Relaxed structures: P63/mmc Ru2B3(10-12) on P63/mmc Al5C3N(0001)

2 cells of Ru2B3(10-12) on 8 of Al5C3N(0001), with [1-210] along [1-100]; the film is strained by −1.0% and −3.1% in the plane and +1.6% along its normal. The learned potential PET-MAD placed the film on the substrate, for up to three pairs of terminations. DFT then relaxed up to 6 Å on each side of the interface, with the rest of the substrate held and the rest of the film rigid, and the same atoms of each slab alone.

The strained slab of P63/mmc Ru2B3(10-12) alone (60 B and 40 Ru atoms), relaxed in r2SCAN+rVV10:
100
Lattice="0 5.7543 0 -13.289 0 0 0 0 25.6" pbc="T T F"
Ru -6.524 1.126 7.188
B -8.049 2.622 7.194
Ru -6.445 4.017 7.162
B -8.481 4.267 7.525
B -11.916 2.605 7.586
B -11.904 5.483 7.6
B -4.558 1.13 7.88
Ru -0.095 1.161 7.886
B -4.434 4.022 7.89
Ru -0.085 4.04 7.894
B -5.415 2.584 8.199
Ru -9.806 2.611 8.347
B -5.411 5.431 8.274
B -11.381 1.178 8.428
Ru -9.854 5.455 8.404
B -11.396 4.038 8.501
B -1.934 1.144 8.797
B -1.947 4.018 8.789
Ru -3.475 2.568 9.089
Ru -3.452 5.466 9.105
Ru -7.28 2.58 9.416
Ru -7.285 5.446 9.409
B -8.866 1.144 9.63
B -8.857 4.023 9.656
B -12.688 1.16 9.856
B -12.702 4.034 9.874
B -5.296 2.578 10.189
Ru -0.98 2.592 10.195
B -5.299 5.462 10.181
Ru -0.97 5.473 10.197
B -6.314 1.139 10.69
Ru -10.728 1.168 10.707
Ru -10.728 4.041 10.704
B -6.313 4.021 10.695
B -12.279 2.596 10.97
B -12.275 5.483 10.97
B -2.813 2.587 11.227
B -2.805 5.464 11.224
Ru -4.349 1.146 11.51
Ru -4.349 4.026 11.506
Ru -8.173 1.153 11.741
Ru -8.175 4.028 11.748
B -9.747 2.597 12.009
B -9.741 5.478 12.011
B -0.266 2.594 12.256
B -0.264 5.472 12.256
Ru -1.818 1.153 12.545
Ru -1.818 4.03 12.545
B -6.196 1.158 12.559
B -6.196 4.035 12.559
Ru -11.587 2.599 13.077
B -7.205 2.587 13.062
Ru -11.587 5.476 13.077
B -7.205 5.465 13.062
B -13.143 1.159 13.36
B -13.143 4.036 13.36
B -3.661 1.158 13.6
B -3.661 4.035 13.6
Ru -5.231 2.595 13.862
Ru -5.231 5.473 13.862
Ru -9.051 2.594 14.112
Ru -9.051 5.471 14.112
B -10.609 1.159 14.397
B -10.609 4.036 14.397
B -1.128 1.157 14.657
B -1.128 4.035 14.657
B -7.083 2.597 14.928
Ru -2.681 2.596 14.897
B -7.083 5.474 14.928
Ru -2.681 5.473 14.897
Ru -12.438 1.158 15.447
B -8.085 1.157 15.431
Ru -12.438 4.035 15.447
B -8.085 4.034 15.431
B -0.727 2.596 15.749
B -0.727 5.473 15.749
B -4.51 2.598 15.959
B -4.51 5.475 15.959
Ru -6.102 1.159 16.2
Ru -6.102 4.036 16.2
Ru -9.92 1.155 16.514
Ru -9.92 4.033 16.514
B -11.423 2.596 16.905
B -11.423 5.473 16.905
B -2.075 2.597 17.161
B -2.075 5.474 17.161
Ru -3.597 1.159 17.267
Ru -3.597 4.036 17.267
B -7.968 1.158 17.358
B -7.968 4.035 17.358
B -8.885 2.596 17.709
Ru -0.059 2.598 17.707
B -8.885 5.473 17.709
Ru -0.059 5.475 17.707
B -1.509 1.161 18.005
B -1.509 4.038 18.005
B -5.279 1.167 18.38
B -5.279 4.045 18.38
Ru -6.872 2.595 18.454
Ru -6.872 5.472 18.454
